Relaxed structures: Hf3Lu on amorphous HfO2

The learned potential PET-MAD made the oxide and the electrode by melting and quenching. DFT then relaxed the atoms toward forces of 0.1 eV/Å.

A periodic stack of oxide and electrode (Hf80Lu12O84), relaxed in r2SCAN:
176
Lattice="10.5 0 0 0 10.5 0 0 0 25.6069" pbc="T T T"
Hf 3.18 1.895 0.037
O 9.914 0.126 0.186
O 3.736 3.888 0.172
O 1.96 6.086 0.409
Hf 6.995 2.962 0.592
Hf 6.25 7.137 0.662
Hf 5.832 10.432 0.653
O 1.727 8.654 0.835
O 4.593 8.758 0.808
O 4.433 6.242 0.914
O 7.364 8.958 1.031
O 5.17 1.833 1.321
O 10.194 5.462 1.292
O 2.412 0.826 1.543
Hf 10.447 3.508 1.589
O 7.762 6.364 1.777
O 9.925 8.216 1.79
Hf 0.434 10.035 1.816
Hf 0.939 6.916 1.985
O 5.847 4.106 2.11
Hf 3.883 4.641 2.126
O 0.116 1.627 2.436
O 1.921 3.624 2.353
O 7.599 2.254 2.575
O 5.854 10.354 2.701
O 2.701 7.641 2.956
O 5.822 7.774 2.953
Hf 8.115 8.32 3.012
Hf 4.236 9.061 3.003
O 9.009 10.21 3.017
Hf 7.585 4.549 3.116
Hf 2.18 1.763 3.397
Hf 5.68 1.82 3.402
O 3.924 2.986 3.583
O 9.543 3.785 3.553
O 1.26 10.104 3.731
O 1.068 5.871 3.782
Hf 9.076 1.514 3.932
O 4.334 5.669 3.914
O 3.821 0.499 3.975
O 7.521 6.222 4.284
O 9.724 7.87 4.358
O 6.334 3.501 4.566
Hf 2.646 6.732 4.822
O 7.305 8.658 4.928
O 7.24 1.147 4.974
O 0.974 2.315 4.956
O 4.119 8.546 4.971
Hf 5.727 7.128 5.069
Hf 0.405 4.283 5.188
Hf 4.466 4.148 5.435
Hf 0.37 9.242 5.358
O 9.623 0.361 5.626
O 2.368 4.809 5.702
Hf 8.55 6.853 5.943
Hf 3.86 0.084 6.07
O 4.193 2.126 6.147
O 1.504 7.731 6.157
O 10.192 5.768 6.383
O 4.235 6.288 6.357
Hf 7.739 10.096 6.391
O 1.829 10.406 6.535
Lu 7.179 2.851 6.56
O 5.71 10.151 6.712
O 6.701 7.209 6.917
O 9.261 8.54 6.887
Lu 0.243 1.619 7.186
Hf 5.922 5.389 7.806
Hf 2.846 5.523 7.774
Hf 9.227 4.639 8.043
Hf 0.262 7.349 8.099
Hf 4.046 2.67 8.209
Hf 2.277 9.677 8.522
Hf 5.405 10.397 8.741
Lu 7.813 7.838 8.95
Hf 8.269 0.714 9.427
Hf 1.207 4.019 9.451
Hf 6.784 3.355 9.779
Hf 4.39 7.633 9.755
Hf 1.623 1.505 10.296
Hf 3.944 4.551 10.43
Hf 10.469 9.277 10.519
Hf 1.847 6.669 10.691
Hf 9.491 2.831 10.962
Hf 6.258 8.984 11.341
Hf 6.469 5.902 11.438
Lu 9.499 5.95 11.53
Lu 4.857 1.832 11.571
Lu 3.035 9.727 11.745
Hf 7.67 0.847 12.547
Hf 1.377 3.889 12.465
Hf 4.112 7.17 12.805
Hf 0.123 0.801 12.882
Hf 8.5 8.538 13.114
Hf 0.715 8.119 13.15
Hf 7.839 3.665 13.495
Hf 4.476 4.408 13.582
Hf 2.724 1.711 14.054
Hf 6.669 6.394 14.29
Lu 5.733 9.656 14.32
Hf 1.925 5.961 14.541
Hf 5.469 2.245 14.988
Hf 9.457 6.051 14.955
Hf 2.764 9.042 15.041
Hf 0.082 2.871 15.236
Hf 10.171 9.821 15.346
Hf 7.952 1.222 15.596
Hf 4.343 6.537 15.922
Hf 2.901 3.704 16.259
Hf 1.961 0.873 16.735
Lu 7.308 4.303 16.684
Lu 7.733 8.211 16.716
Lu 0.823 7.524 17.12
Lu 5.057 0.203 17.335
Lu 9.699 0.318 18.297
O 3.329 1.036 18.634
O 7.471 4.504 18.845
O 0.143 6.903 19.018
O 7.724 7.978 18.957
Hf 8.642 6.201 19.206
Hf 1.608 2.203 19.326
O 5.682 10.15 19.353
O 2.118 4.126 19.654
O 10.221 1.851 19.837
Hf 4.426 0.885 20.349
O 4.965 2.953 20.368
Hf 1.296 5.894 20.375
O 9.129 9.955 20.366
Hf 7.101 9.194 20.493
Hf 6.658 4.115 20.651
O 9.849 5.256 20.662
O 3.342 6.027 20.884
O 7.283 6.005 20.874
O 2.626 1.875 21.134
O 3.338 9.586 21.066
O 7.066 0.576 21.511
Hf 9.131 1.255 21.479
O 8.131 3.103 21.484
Hf 3.418 3.957 21.456
O 1.358 7.599 21.54
O 5.633 8.064 21.589
Hf 3.613 7.765 21.938
O 0.682 0.047 22.045
O 8.274 8.228 22.009
Hf 10.304 8.782 21.983
O 1.377 4.713 22.192
O 5.31 4.791 22.211
O 4.596 0.932 22.388
Hf 9.679 4.4 22.43
Hf 2.659 0.209 22.721
O 10.302 2.527 22.725
Hf 6.998 6.888 22.792
O 8.049 5.203 23.303
O 8.792 0.565 23.443
O 3.307 3.509 23.431
Hf 6.312 0.958 23.453
O 3.056 8.86 23.615
O 3.167 6.228 23.759
O 10.13 8.623 23.877
O 6.082 2.891 24.216
Hf 5.011 4.707 24.235
O 10.377 5.247 24.189
O 5.507 6.837 24.213
O 6.574 9.572 24.151
Hf 1.83 4.788 24.33
O 1.807 1.002 24.359
Hf 10.335 1.642 24.523
O 4.489 0.636 24.816
O 7.966 7.299 24.807
Hf 8.524 9.377 24.838
Hf 3.157 7.669 25.366
O 7.316 1.016 25.498
O 1.167 3.091 25.466
O 9.112 3.087 25.483
O 6.664 4.97 25.476
Hf 8.686 5.448 25.474

A periodic stack of oxide and electrode (Hf80Lu12O84), relaxed in r2SCAN:
176
Lattice="10.5 0 0 0 10.5 0 0 0 25.3159" pbc="T T T"
O 5.449 3.587 0.023
O 2.85 7.489 0.4
Hf 0.943 0.627 0.484
Hf 4.689 5.566 0.58
O 7.244 9.022 0.568
O 9.132 0.488 0.747
Hf 7.675 3.714 0.697
O 9.171 7.261 0.67
O 0.445 9.13 0.726
O 6.806 5.505 0.759
Hf 3.743 2.711 1.137
O 5.238 1.102 1.198
Hf 0.826 7.197 1.324
O 1.735 3.192 1.604
O 5.222 7.273 1.611
Hf 7.299 7.306 1.641
Hf 3.874 8.882 1.719
O 2.414 10.278 1.757
O 4.312 4.453 2.22
O 9.351 3.309 2.299
O 7.104 2.603 2.358
O 0.489 1.109 2.54
O 0.537 5.619 2.624
Hf 8.954 1.192 2.662
O 7.358 0.063 3.005
O 2.434 7.905 3.013
O 10.377 8.074 3.089
Hf 5.684 1.21 3.242
O 3.852 2.184 3.151
Hf 0.692 3.562 3.307
O 7.888 5.772 3.254
O 7.108 8.112 3.443
Hf 1.044 9.779 3.387
O 4.649 9.779 3.365
Hf 7.881 3.798 4.049
Hf 9.736 6.557 4.231
Hf 4.212 3.931 4.314
O 2.252 4.543 4.322
O 4.66 5.976 4.315
O 9.653 10.268 4.252
O 8.587 2.038 4.621
O 5.98 2.901 4.555
Hf 2.602 6.588 4.611
O 9.786 4.514 4.686
Hf 7.732 9.547 4.787
Hf 6.497 6.635 4.875
O 2.256 10.164 4.891
O 0.807 2.425 5.12
O 6.025 0.397 5.197
Hf 4.328 9.52 5.374
O 0.811 6.551 5.461
O 8.477 7.577 5.496
O 7.189 4.872 5.609
O 6.073 8.456 5.763
O 3.693 2.72 5.935
O 3.474 7.783 5.949
Hf 2.191 1.373 6.261
Hf 9.353 1.413 6.404
Lu 0.714 4.422 6.493
Hf 5.573 1.883 6.679
O 3.939 0.309 6.828
O 8.325 10.123 6.832
O 0.531 0.503 7.192
O 7.562 2.279 7.272
Hf 6.575 4.802 7.563
Hf 4.347 6.7 7.604
Lu 7.416 8.035 7.64
Hf 3.652 3.75 8.045
Hf 10.236 9.642 8.677
Hf 0.885 2.047 8.9
Hf 8.757 3.304 8.902
Hf 4.021 0.329 8.962
Lu 7.218 0.48 8.958
Hf 9.674 6.258 9.04
Hf 2.463 7.908 9.345
Hf 1.553 4.991 9.672
Hf 5.393 8.232 10.232
Hf 5.994 3.097 10.437
Hf 7.236 5.676 10.376
Hf 4.215 5.647 10.545
Hf 8.383 8.527 10.714
Hf 9.389 0.947 11.018
Hf 1.6 10.245 11.027
Lu 2.984 2.626 11.24
Hf 0.505 7.39 11.358
Lu 9.811 4.277 11.664
Lu 5.528 0.209 11.914
Hf 3.192 8.122 12.336
Hf 7.55 2.562 13.145
Hf 5.932 5.076 13.064
Hf 0.624 1.796 13.276
Lu 2.135 5.242 13.344
Hf 8.632 6.646 13.366
Hf 8.179 9.614 13.481
Hf 5.775 7.885 13.626
Hf 0.49 9.159 13.909
Lu 3.066 0.202 14.061
Hf 4.472 2.843 14.203
Hf 6.069 0.365 14.976
Hf 9.424 4.155 15.005
Hf 9.057 1.212 15.379
Hf 2.884 8.119 15.488
Hf 1.711 3.162 15.71
Hf 6.997 5.897 15.864
Hf 6.752 2.967 16.211
Hf 4.015 5.274 16.199
Hf 0.983 5.974 16.365
Lu 8.994 8.393 16.459
Hf 1.16 0.076 16.584
Lu 4.032 1.306 17.151
Lu 5.528 8.394 17.179
Hf 7.255 0.532 17.763
Lu 9.562 2.822 18.169
O 4 5.061 18.332
O 1.267 5.949 18.385
O 9.932 7.968 18.418
Hf 2.283 4.051 18.593
O 0.903 10.073 18.614
Hf 1.573 7.99 18.704
Hf 5.715 5.738 19.085
O 3.561 2.396 19.196
O 5.756 0.091 19.32
O 8.602 1.135 19.33
O 5.23 7.763 19.258
O 0.844 2.582 19.523
Hf 9.48 9.833 19.515
O 6.369 3.861 19.677
O 9.379 4.293 19.815
Hf 1.996 0.867 19.908
Hf 5.41 2.042 19.924
Hf 9.252 6.707 20.01
O 2.649 8.953 20.295
Hf 4.615 9.257 20.442
O 0.592 7.424 20.595
O 8.553 8.442 20.614
O 2.087 4.702 20.677
O 7.302 6.06 20.651
O 0.355 10.279 21.016
O 3.902 0.671 21.075
Hf 7.819 3.99 21.139
O 4.708 5.724 21.202
Hf 0.454 3.612 21.336
O 6.629 2.292 21.623
O 1.663 1.921 21.806
O 9.54 5.432 21.957
O 9.265 2.689 22.123
Hf 1.023 8.699 22.101
O 5.131 8.42 22.244
Hf 3.108 5.184 22.3
Hf 6.234 6.632 22.374
O 3.969 3.268 22.696
O 2.381 7.082 22.7
O 6.88 4.642 22.878
Hf 3.128 1.252 22.972
O 1.322 4.223 23.106
O 2.6 9.719 23.123
Hf 5.808 2.956 23.368
O 10.197 7.986 23.429
O 5.121 1.033 23.616
O 7.683 7.191 23.641
Hf 9.183 1.474 23.711
O 7.901 10.348 23.73
Hf 9.361 6.131 23.836
O 4.753 6.307 23.878
Hf 3.675 8.124 23.858
O 0.051 10.498 23.924
O 7.429 2.195 24.646
O 2.64 1.6 24.949
O 0.059 2.313 24.924
O 9.177 4.415 24.915
Hf 9.138 9.105 24.885
Hf 6.266 0.125 25.028
O 0.661 6.017 25.033
Hf 1.071 4.071 25.092
O 3.075 4.463 25.193
O 4.67 9.346 25.166

A periodic stack of oxide and electrode (Hf80Lu12O84), relaxed in r2SCAN:
176
Lattice="10.5 0 0 0 10.5 0 0 0 25.441" pbc="T T T"
Hf 3.038 9.241 0.169
Hf 5.353 6.769 0.308
Hf 8.439 9.206 0.263
O 4.396 0.202 0.813
O 6.67 8.49 0.8
O 1.693 0.307 0.878
O 6.975 0.736 1.003
O 1.173 5.492 1.006
O 9.56 7.656 1.133
O 1.684 8.006 1.205
O 3.828 5.485 1.378
O 6.751 5.611 1.391
O 5.354 2.97 1.482
O 2.366 3.133 1.455
O 4.2 8.039 1.548
O 9.053 4.605 1.702
O 10.272 2.11 1.81
O 8.962 9.887 2.097
Hf 0.511 4.018 2.229
Hf 5.689 9.757 2.21
Hf 8.274 1.349 2.534
Hf 2.632 6.759 2.514
Hf 4.072 3.752 2.701
Hf 2.168 0.724 2.922
Hf 9.962 8.264 3.08
Hf 7.508 5.096 3.239
O 3.733 10.039 3.236
O 2.213 4.777 3.435
O 6.667 0.593 3.46
O 0.856 9.763 3.456
O 7.955 3.142 3.612
O 5.451 4.847 3.731
O 0.892 6.946 3.71
O 8.558 6.733 3.828
O 3.511 2.239 3.851
O 6.052 8.696 3.899
O 10.204 4.283 4.072
O 3.728 7.04 4.172
O 9.157 0.855 4.328
O 1.294 1.477 4.662
Hf 4.248 8.95 4.97
O 9.309 8.891 5
Hf 1.034 5.411 5.168
Hf 7.388 10.212 5.224
Hf 9.319 2.704 5.271
Hf 0.411 10.26 5.533
Hf 4.755 5.727 5.563
O 2.315 9.366 5.645
Hf 2.634 2.716 5.735
O 6.957 5.667 5.714
O 5.416 10.403 5.764
O 7.463 1.816 5.996
O 2.856 4.95 6.045
Hf 8.4 7.125 5.971
O 0.692 3.544 6.168
O 4.92 3.606 6.311
O 10.216 6.248 6.41
O 7.171 8.565 6.508
O 4.433 7.619 6.57
O 3.465 1.263 6.748
O 10.014 1.322 6.662
Hf 5.489 1.65 6.814
Lu 2.5 8.618 7.642
Lu 6.775 4.444 7.651
Hf 8.309 1.379 7.979
Hf 0.446 2.656 8.118
Hf 3.518 4.532 8.221
Hf 7.205 9.284 8.438
Hf 10.496 6.039 8.538
Hf 5.033 7.087 8.551
Hf 2.978 1.422 8.762
Lu 10.433 9.319 9.369
Hf 6.048 1.82 9.741
Hf 8.887 3.913 10.056
Lu 7.871 6.933 10.248
Hf 2.461 6.952 10.211
Hf 4.268 9.692 10.237
Hf 1.437 3.858 10.512
Lu 5.375 4.82 10.845
Hf 9.424 1.312 10.857
Hf 6.92 10.049 11.503
Hf 1.697 0.416 11.607
Hf 3.987 2.153 11.629
Hf 0.014 5.976 11.72
Hf 5.282 7.51 12.377
Hf 7.215 2.352 12.704
Lu 9.722 9.011 12.734
Hf 2.837 5.282 12.833
Hf 2.239 8.093 13.014
Hf 4.298 10.241 13.222
Lu 0.007 3.254 13.315
Hf 8.069 6.067 13.309
Hf 5.452 4.767 14.149
Lu 2.945 2.406 14.463
Hf 7.025 9.073 14.463
Hf 0.37 6.316 14.624
Hf 9.022 0.896 14.976
Hf 1.314 10.02 15.121
Hf 4.161 8.033 15.165
Hf 8.03 3.657 15.337
Lu 5.923 1.511 15.439
Hf 2.963 5.207 15.976
Hf 7.139 6.562 16.032
Hf 9.338 8.418 16.433
Lu 0.757 2.358 16.814
Hf 1.784 7.722 16.993
Hf 3.659 10.385 17.081
Lu 9.892 5.301 17.31
Hf 6.634 9.53 17.519
Lu 5.528 4.016 17.677
Hf 4.828 7.044 17.731
Hf 8.036 1.912 17.852
Hf 0.512 9.991 18.437
O 0.149 7.744 18.463
O 2.445 9.369 18.622
O 1.006 1.479 18.89
Hf 7.617 6.981 18.89
O 7.14 0.549 19.249
O 4.011 0.742 19.245
O 6.886 3.247 19.267
O 4.26 3.364 19.442
O 9.041 5.451 19.352
O 3.802 7.264 19.541
O 6.241 8.457 19.52
O 9.269 2.525 19.669
Hf 4.288 9.233 19.85
Hf 2.651 2.103 19.881
Hf 3.502 5.339 19.936
O 9.744 10.209 20.028
O 1.563 5.466 20.121
Hf 5.634 1.848 20.246
Hf 0.105 6.753 20.321
Hf 8.195 4.008 20.617
Hf 7.768 9.636 20.663
O 8.601 7.697 20.78
Hf 10.252 1.426 21.005
O 1.81 0.542 21.162
O 5.704 10.402 21.158
O 0.817 8.152 21.463
O 3.966 2.018 21.557
O 1.308 2.959 21.696
O 4.354 5.021 21.689
O 3.678 8.866 21.797
O 6.632 2.822 21.871
O 7.187 5.392 21.854
O 9.828 5.618 21.89
O 8.554 0.558 21.996
O 9.228 3.006 22.168
Hf 1.846 9.419 22.459
O 6.964 8.546 22.58
Hf 8.261 6.949 22.787
Hf 2.622 1.85 23.004
Hf 5.696 4.556 22.973
Hf 5.243 9.562 23.019
Hf 0.134 4.225 23.191
O 0.872 0.661 23.455
Hf 7.999 1.811 23.465
O 3.411 0.06 23.747
O 6.28 0.67 23.835
O 1.571 5.543 23.955
O 9.331 8.157 24.118
O 1.667 8.461 24.234
O 3.994 2.856 24.266
O 6.906 6.125 24.266
O 1.445 2.995 24.397
O 9.484 5.628 24.367
O 6.804 3.292 24.525
O 4.481 5.4 24.453
O 4.592 8.278 24.479
O 9.408 3.069 24.634
O 9.064 0.51 24.853
Hf 0.456 7.07 25.131
Hf 2.805 4.463 25.201
Hf 0.306 1.443 25.293
Hf 5.38 1.73 25.414
Hf 8.048 4.715 25.429
